Relaxed structures: Ru(0001) on CaF2(111) (fluorite structure)

The metal film is strained to fit the substrate, and the learned potential PET-MAD placed it. DFT then relaxed the substrate's upper half and the film's two nearest planes, with the rest of the film rigid.

The substrate's slab alone (21 Ca and 42 F atoms), relaxed in r2SCAN+rVV10:
63
Lattice="-9.5745 3.3167 0 -7.6596 -6.6334 0 0 0 27.531" pbc="T T F"
F -11.485 -4.422 5.5
F -7.655 -4.422 5.5
F -13.4 -1.105 5.5
F -9.57 -1.105 5.5
F -5.74 -1.105 5.5
F -1.91 -1.105 5.5
F -7.655 2.212 5.5
Ca -9.573 -5.53 6.313
Ca -15.318 -2.213 6.313
Ca -11.488 -2.213 6.313
Ca -7.658 -2.213 6.313
Ca -3.828 -2.213 6.313
Ca -9.573 1.104 6.313
Ca -5.743 1.104 6.313
F -13.402 -3.317 7.116
F -9.572 -3.317 7.116
F -5.742 -3.317 7.116
F -11.487 0 7.116
F -7.657 0 7.116
F -3.827 0 7.116
F -9.572 3.316 7.116
F -9.574 -5.528 8.659
F -15.319 -2.211 8.659
F -11.489 -2.211 8.659
F -7.659 -2.211 8.659
F -3.829 -2.211 8.659
F -9.574 1.105 8.659
F -5.744 1.105 8.659
Ca -13.404 -3.317 9.454
Ca -9.575 -3.317 9.454
Ca -5.745 -3.317 9.454
Ca -11.489 0 9.454
Ca -7.66 0 9.454
Ca -3.83 0 9.454
Ca 0 0 9.454
F -11.489 -4.422 10.252
F -7.66 -4.422 10.252
F -13.404 -1.105 10.252
F -9.575 -1.105 10.252
F -5.745 -1.105 10.252
F -1.915 -1.105 10.252
F -7.66 2.211 10.252
F -13.406 -3.319 11.797
F -9.576 -3.319 11.797
F -5.746 -3.319 11.797
F -11.491 -0.003 11.797
F -7.661 -0.003 11.797
F -3.831 -0.003 11.797
F -0.002 -0.003 11.797
Ca -11.494 -4.424 12.597
Ca -7.664 -4.424 12.597
Ca -13.409 -1.107 12.597
Ca -9.579 -1.107 12.597
Ca -5.749 -1.107 12.597
Ca -1.919 -1.107 12.597
Ca -7.664 2.21 12.597
F -9.578 -5.53 13.413
F -15.323 -2.214 13.413
F -11.493 -2.214 13.413
F -7.663 -2.214 13.413
F -3.833 -2.214 13.413
F -9.578 1.103 13.413
F -5.748 1.103 13.413

The strained film alone (52 Ru atoms), relaxed in r2SCAN+rVV10:
52
Lattice="-9.5745 3.3167 0 -7.6596 -6.6334 0 0 0 27.531" pbc="T T F"
Ru -6.403 -5.042 15.896
Ru -9.201 -4.787 15.896
Ru -12 -4.532 15.896
Ru -4.782 -2.746 15.896
Ru -7.581 -2.491 15.896
Ru -10.38 -2.236 15.896
Ru -13.178 -1.981 15.896
Ru -3.162 -0.45 15.896
Ru -5.961 -0.195 15.896
Ru -8.759 0.06 15.896
Ru -11.558 0.315 15.896
Ru -7.139 2.356 15.896
Ru -9.938 2.612 15.896
Ru -7.875 -5.723 17.883
Ru -10.674 -5.468 17.883
Ru -6.255 -3.427 17.883
Ru -9.054 -3.171 17.883
Ru -11.852 -2.916 17.883
Ru -14.651 -2.661 17.883
Ru -1.836 -1.385 17.883
Ru -4.635 -1.13 17.883
Ru -7.433 -0.875 17.883
Ru -10.232 -0.62 17.883
Ru -13.031 -0.365 17.883
Ru -5.813 1.421 17.883
Ru -8.612 1.676 17.883
Ru -6.402 -5.042 19.951
Ru -9.2 -4.786 19.951
Ru -11.999 -4.531 19.951
Ru -4.781 -2.745 19.951
Ru -7.58 -2.49 19.951
Ru -10.379 -2.235 19.951
Ru -13.178 -1.98 19.951
Ru -3.161 -0.449 19.951
Ru -5.96 -0.194 19.951
Ru -8.759 0.061 19.951
Ru -11.557 0.316 19.951
Ru -7.138 2.357 19.951
Ru -9.937 2.613 19.951
Ru -7.875 -5.722 22.079
Ru -10.674 -5.467 22.079
Ru -6.255 -3.426 22.079
Ru -9.053 -3.171 22.079
Ru -11.852 -2.915 22.079
Ru -14.651 -2.66 22.079
Ru -1.836 -1.385 22.079
Ru -4.634 -1.129 22.079
Ru -7.433 -0.874 22.079
Ru -10.232 -0.619 22.079
Ru -13.03 -0.364 22.079
Ru -5.813 1.422 22.079
Ru -8.611 1.677 22.079
